Relaxed structures from a DFT study of these cases:
- the reaction In* + F* + Sn(acac)2(g) → In(acac)* + SnF(acac)(g) at a top In atom (originally bonded to 3 O and 3 F) on fluorinated bixbyite In2O3(111), with 3.4 F per nm²
- the reaction In* + 3 F* + Sn(acac)2(g) → In vacancy + InF2(acac)(g) + SnF(acac)(g) at a top In atom (originally bonded to 3 O and 3 F) on fluorinated bixbyite In2O3(111), with 3.4 F per nm²
- the reaction In(acac)* + 2 F* → In vacancy + InF2(acac)(g) at a top In atom (originally bonded to 3 O and 3 F) on fluorinated bixbyite In2O3(111), with 3.4 F per nm²
- the reaction In* + F* + Hacac(g) → In(acac)* + HF(g) at a top In atom (originally bonded to 3 O and 3 F) on fluorinated bixbyite In2O3(111), with 3.4 F per nm²
- a top In atom (originally bonded to 3 O and 3 F) carrying 1 acac (the surface has 1 F fewer) on fluorinated bixbyite In2O3(111), with 3.4 F per nm²
- the reaction In* + 3 F* → In vacancy + InF3(g) at a top In atom (originally bonded to 3 O and 3 F) on fluorinated bixbyite In2O3(111), with 3.4 F per nm²
- the reaction In* + 3 F* + Hacac(g) → In vacancy + InF2(acac)(g) + HF(g) at a top In atom (originally bonded to 3 O and 3 F) on fluorinated bixbyite In2O3(111), with 3.4 F per nm²

They can include metastable forms and reference structures, such as a clean host or a free molecule. Learned potentials proposed many of the starting structures, and made any amorphous part.

A slab (C5F11H7In48O68), relaxed in r2SCAN+rVV10 with the first 43 atoms held:
139
Lattice="14.3236 0 0 -7.1618 12.4046 0 0 0 27.5" pbc="T T F"
F 4.151 0.143 6.001
F 12.12 3.526 6
F 5.206 8.733 6
F -0.077 6.39 6.285
F 1.662 9.144 6.285
F -1.592 9.274 6.285
O 3.451 6.006 6.653
O -3.689 6.41 6.653
O 0.23 12.391 6.653
O 8.844 3.03 6.839
O 5.36 3.228 6.839
O 7.274 6.145 6.839
O 10.521 0.148 6.889
O 2.026 3.216 6.889
O 8.93 9.039 6.889
In -1.907 5.341 7.19
In 3.485 8.084 7.189
In -1.586 11.382 7.19
In 3.672 1.929 7.34
In 7.034 1.99 7.258
In 10.812 2.217 7.339
In 9.079 5.097 7.258
In 5.366 5.315 7.258
In 6.993 8.256 7.339
In -0.003 8.269 7.433
In 1.715 5.209 7.535
In -3.512 8.311 7.535
In 1.789 11.287 7.535
In 0.351 2.24 7.654
In -5.401 10.977 7.653
In 5.042 11.591 7.654
O 1.878 0.639 7.798
O 12.827 1.309 7.797
O 6.772 10.455 7.797
O -0.246 4.362 8.107
O 3.502 10.012 8.106
O -3.265 10.432 8.107
O 5.278 0.785 8.201
O 11.001 4.179 8.202
O 5.2 7.438 8.201
O -1.668 7.31 8.318
O 1.661 7.307 8.317
O -0.001 10.191 8.318
O 7.327 2.25 9.321
O 5.454 4.929 9.316
O 8.709 5.194 9.324
O 3.472 2.345 9.533
O 7.447 8.219 9.54
O 10.559 1.836 9.56
O 1.934 4.872 9.705
O -3.913 8.291 9.708
O 1.976 11.655 9.72
O 0.301 2.035 9.836
O -5.558 11.127 9.845
O 5.256 11.649 9.841
In 12.561 1.356 10.149
In 2.058 0.859 10.153
In 5.39 1.325 10.183
In 10.489 4.035 10.204
In 5.581 7.043 10.19
In 6.877 10.192 10.159
In 0.001 4.166 10.339
In -3.551 10.322 10.344
In 3.555 10.325 10.342
In 7.161 4.122 10.357
In 8.76 1.205 10.499
In 3.823 4.225 10.458
In 1.794 6.912 10.468
In 8.898 6.972 10.453
In -2.083 7.39 10.472
In 0.279 10.507 10.461
O -0.317 6.263 10.805
O 1.883 9.01 10.824
O -1.572 9.542 10.822
O -1.923 3.401 10.926
O 5.18 9.019 10.9
O -3.255 12.375 10.932
O 6.86 0.114 11.063
O 10.79 5.906 11.117
O 3.799 6.403 11.115
O 5.604 3.049 11.385
O 8.881 3.286 11.386
O 6.994 6.009 11.376
O 1.672 0.961 12.291
O 12.706 0.98 12.308
O 7.107 10.495 12.341
O 3.332 4.053 12.458
O 8.974 7.472 12.459
O -3.881 10.199 12.528
O 3.68 10.672 12.532
O 9.077 0.807 12.578
O 0.251 3.954 12.551
O 1.556 6.843 12.696
O -2.028 7.619 12.704
O 0.463 10.435 12.701
In -0.375 6.188 13.038
In 1.933 8.992 13.048
In 5.292 9.307 13.032
In -1.69 3.151 13.085
In -1.601 9.616 13.056
In -3.665 12.309 13.093
In 0.032 0.018 13.19
In 7.163 0.111 13.192
In 3.496 6.03 13.311
In 10.609 6.348 13.313
In 10.929 0.241 13.358
In 1.894 2.918 13.448
In 8.731 9.299 13.409
In 8.949 2.974 13.468
In 5.2 3.184 13.454
In 7.263 6.286 13.451
O -2.012 5.127 13.785
O 3.7 8.127 13.779
O -1.788 11.577 13.784
O 7.023 2.148 13.894
O 10.906 2.329 13.933
O 8.935 5.056 13.889
O 5.451 5.248 13.886
O 3.675 1.811 13.998
O 6.874 8.313 14.009
F 0.027 8.385 14.238
F -5.528 11.415 14.341
F 0.146 1.862 14.39
O 5.485 11.772 14.622
F 2.251 4.715 14.676
F -4.242 8.115 14.67
O 2.547 11.873 15.006
C 5.399 11.278 15.832
H 7.088 10.021 15.988
C 2.881 11.252 16.058
H 1.222 9.956 16.305
H 7.416 11.711 16.372
C 6.686 10.91 16.488
C 4.206 11.017 16.488
C 1.748 10.724 16.884
H 1.03 11.525 17.067
H 4.307 10.537 17.451
H 6.55 10.676 17.54
H 2.073 10.291 17.826

A slab (C5F11H7In48O68), relaxed in r2SCAN+rVV10 with the first 43 atoms held:
139
Lattice="14.3236 0 0 -7.1618 12.4046 0 0 0 27.5" pbc="T T F"
F 4.151 0.143 6.001
F 12.12 3.526 6
F 5.206 8.733 6
F -0.077 6.39 6.285
F 1.662 9.144 6.285
F -1.592 9.274 6.285
O 3.451 6.006 6.653
O -3.689 6.41 6.653
O 0.23 12.391 6.653
O 8.844 3.03 6.839
O 5.36 3.228 6.839
O 7.274 6.145 6.839
O 10.521 0.148 6.889
O 2.026 3.216 6.889
O 8.93 9.039 6.889
In -1.907 5.341 7.19
In 3.485 8.084 7.189
In -1.586 11.382 7.19
In 3.672 1.929 7.34
In 7.034 1.99 7.258
In 10.812 2.217 7.339
In 9.079 5.097 7.258
In 5.366 5.315 7.258
In 6.993 8.256 7.339
In -0.003 8.269 7.433
In 1.715 5.209 7.535
In -3.512 8.311 7.535
In 1.789 11.287 7.535
In 0.351 2.24 7.654
In -5.401 10.977 7.653
In 5.042 11.591 7.654
O 1.878 0.639 7.798
O 12.827 1.309 7.797
O 6.772 10.455 7.797
O -0.246 4.362 8.107
O 3.502 10.012 8.106
O -3.265 10.432 8.107
O 5.278 0.785 8.201
O 11.001 4.179 8.202
O 5.2 7.438 8.201
O -1.668 7.31 8.318
O 1.661 7.307 8.317
O -0.001 10.191 8.318
O 7.328 2.248 9.321
O 5.455 4.928 9.316
O 8.709 5.193 9.324
O 3.474 2.346 9.533
O 7.447 8.219 9.539
O 10.559 1.835 9.56
O 1.934 4.872 9.705
O -3.914 8.291 9.708
O 1.975 11.654 9.721
O 0.302 2.036 9.836
O -5.558 11.128 9.845
O 5.256 11.65 9.84
In 12.562 1.357 10.147
In 2.058 0.861 10.152
In 5.39 1.323 10.183
In 10.488 4.033 10.204
In 5.582 7.044 10.191
In 6.877 10.192 10.159
In 0.001 4.169 10.342
In -3.553 10.323 10.342
In 3.556 10.325 10.342
In 7.161 4.12 10.358
In 8.761 1.204 10.5
In 3.823 4.225 10.458
In 1.794 6.911 10.467
In 8.897 6.971 10.453
In -2.085 7.388 10.47
In 0.279 10.504 10.462
O -0.317 6.266 10.808
O 1.884 9.011 10.825
O -1.573 9.544 10.819
O -1.923 3.402 10.926
O 5.18 9.019 10.902
O -3.255 12.376 10.932
O 6.859 0.11 11.065
O 10.787 5.905 11.116
O 3.801 6.402 11.113
O 5.605 3.047 11.385
O 8.88 3.284 11.387
O 6.994 6.008 11.376
O 1.673 0.964 12.291
O 12.707 0.982 12.304
O 7.108 10.496 12.339
O 3.335 4.053 12.459
O 8.972 7.473 12.459
O -3.883 10.2 12.527
O 3.68 10.674 12.53
O 9.076 0.804 12.581
O 0.253 3.955 12.553
O 1.564 6.84 12.692
O -2.041 7.622 12.696
O 0.458 10.427 12.711
In -0.375 6.206 13.047
In 1.935 8.99 13.046
In 5.294 9.313 13.037
In -1.687 3.155 13.086
In -1.613 9.617 13.051
In -3.666 12.311 13.093
In 0.033 0.02 13.185
In 7.161 0.108 13.192
In 3.499 6.031 13.311
In 10.607 6.347 13.311
In 10.932 0.241 13.354
In 1.895 2.921 13.448
In 8.729 9.299 13.411
In 8.948 2.972 13.468
In 5.2 3.183 13.454
In 7.262 6.288 13.451
O -2.008 5.133 13.785
O 3.702 8.129 13.78
O -1.791 11.577 13.783
O 7.023 2.145 13.896
O 10.908 2.33 13.931
O 8.934 5.055 13.888
O 5.452 5.248 13.888
O 3.673 1.812 14.001
O 6.875 8.315 14.01
F 0.014 8.343 14.222
F -5.528 11.414 14.339
F 0.143 1.863 14.39
O 5.494 11.77 14.616
F 2.254 4.716 14.676
F -4.241 8.117 14.67
O 2.568 11.868 15.015
C 5.429 11.389 15.868
H 7.166 10.205 16.094
C 2.915 11.357 16.12
H 7.429 11.924 16.367
H 1.333 10.015 16.536
C 6.729 11.106 16.539
C 4.247 11.18 16.56
C 1.796 10.892 17.001
H 1.028 11.665 17.055
H 4.362 10.801 17.565
H 6.605 10.939 17.606
H 2.128 10.621 18

A slab (C5F11H7In48O68), relaxed in r2SCAN+rVV10 with the first 43 atoms held:
139
Lattice="14.3236 0 0 -7.1618 12.4046 0 0 0 27.5" pbc="T T F"
F 4.151 0.143 6.001
F 12.12 3.526 6
F 5.206 8.733 6
F -0.077 6.39 6.285
F 1.662 9.144 6.285
F -1.592 9.274 6.285
O 3.451 6.006 6.653
O -3.689 6.41 6.653
O 0.23 12.391 6.653
O 8.844 3.03 6.839
O 5.36 3.228 6.839
O 7.274 6.145 6.839
O 10.521 0.148 6.889
O 2.026 3.216 6.889
O 8.93 9.039 6.889
In -1.907 5.341 7.19
In 3.485 8.084 7.189
In -1.586 11.382 7.19
In 3.672 1.929 7.34
In 7.034 1.99 7.258
In 10.812 2.217 7.339
In 9.079 5.097 7.258
In 5.366 5.315 7.258
In 6.993 8.256 7.339
In -0.003 8.269 7.433
In 1.715 5.209 7.535
In -3.512 8.311 7.535
In 1.789 11.287 7.535
In 0.351 2.24 7.654
In -5.401 10.977 7.653
In 5.042 11.591 7.654
O 1.878 0.639 7.798
O 12.827 1.309 7.797
O 6.772 10.455 7.797
O -0.246 4.362 8.107
O 3.502 10.012 8.106
O -3.265 10.432 8.107
O 5.278 0.785 8.201
O 11.001 4.179 8.202
O 5.2 7.438 8.201
O -1.668 7.31 8.318
O 1.661 7.307 8.317
O -0.001 10.191 8.318
O 7.303 2.261 9.324
O 5.444 4.93 9.32
O 8.7 5.213 9.316
O 10.553 1.842 9.54
O 7.453 8.221 9.533
O 3.469 2.339 9.56
O 1.94 4.863 9.72
O -3.913 8.29 9.705
O 1.972 11.644 9.708
O 0.295 2.026 9.841
O -5.554 11.123 9.836
O 5.251 11.651 9.845
In 2.052 0.845 10.148
In 5.408 1.301 10.204
In 12.546 1.349 10.159
In 10.468 4.047 10.191
In 5.611 7.071 10.183
In 6.874 10.189 10.153
In -0.001 4.16 10.342
In -3.557 10.317 10.34
In 3.55 10.316 10.344
In 7.147 4.139 10.357
In 8.748 1.209 10.453
In 3.822 4.212 10.498
In 1.795 6.906 10.461
In 8.906 6.978 10.459
In -2.076 7.392 10.468
In 0.276 10.511 10.471
O -0.304 6.265 10.824
O 1.886 8.991 10.821
O -1.582 9.544 10.805
O -1.945 3.406 10.901
O 5.18 9.033 10.932
O -3.259 12.366 10.926
O 6.879 0.105 11.117
O 10.804 5.91 11.114
O 3.827 6.404 11.063
O 5.564 3.068 11.386
O 8.866 3.34 11.376
O 6.997 6.024 11.385
O 1.653 0.908 12.306
O 12.694 0.999 12.34
O 7.155 10.473 12.292
O 9.143 0.894 12.459
O 0.237 3.88 12.531
O 9.002 7.488 12.459
O 3.61 10.664 12.528
O 3.319 4.137 12.577
O -3.867 10.205 12.551
O 1.64 6.784 12.702
O -2.018 7.63 12.696
O 0.449 10.35 12.701
In -1.751 3.163 13.034
In -0.344 6.228 13.046
In -1.614 9.629 13.041
In 1.964 8.981 13.055
In 5.327 9.42 13.094
In -3.593 12.287 13.086
In 3.672 6.142 13.192
In 7.159 12.365 13.189
In 7.351 0.04 13.312
In 10.633 6.358 13.312
In 10.846 0.191 13.411
In 1.903 2.816 13.356
In 8.739 9.302 13.448
In 8.971 2.969 13.451
In 5.259 3.165 13.467
In 7.315 6.306 13.454
O -1.976 5.132 13.778
O 3.755 8.161 13.783
O -1.719 11.578 13.784
O 3.722 1.791 13.931
O 7.069 2.136 13.888
O 8.978 5.057 13.887
O 5.506 5.246 13.894
O 10.921 2.291 14.01
O 6.89 8.314 13.999
F 0.078 8.194 14.232
F 5.485 11.484 14.342
F -5.62 11.348 14.387
O 0.286 1.766 14.62
F -4.206 8.095 14.675
F 1.983 12.017 14.67
O 1.84 4.261 15.003
C -0.08 2.074 15.84
H 12.317 1.227 16.02
C 1.15 4.271 16.066
H 0.846 6.351 16.334
H 13.63 0.102 16.366
C 13.298 1.132 16.501
C 0.296 3.233 16.501
C 1.265 5.511 16.898
H 2.32 5.74 17.063
H -0.156 3.374 17.472
H 13.183 1.352 17.559
H 0.747 5.435 17.85

A molecule (C5F2H7InO2), relaxed in r2SCAN+rVV10:
17
C5F2H7InO2
In -2.518 0.095 0.572
F -3.093 -0.158 2.408
F -3.852 0.415 -0.8
O -0.981 1.505 0.47
C 0.233 1.233 0.165
C 1.149 2.416 0.176
C 0.743 -0.029 -0.165
C 0.049 -1.242 -0.236
C 0.783 -2.489 -0.618
O -1.199 -1.417 -0.003
H 0.774 3.159 -0.53
H 1.117 2.878 1.165
H 2.174 2.157 -0.074
H 1.797 -0.07 -0.396
H 0.673 -3.223 0.183
H 0.313 -2.918 -1.505
H 1.837 -2.313 -0.812
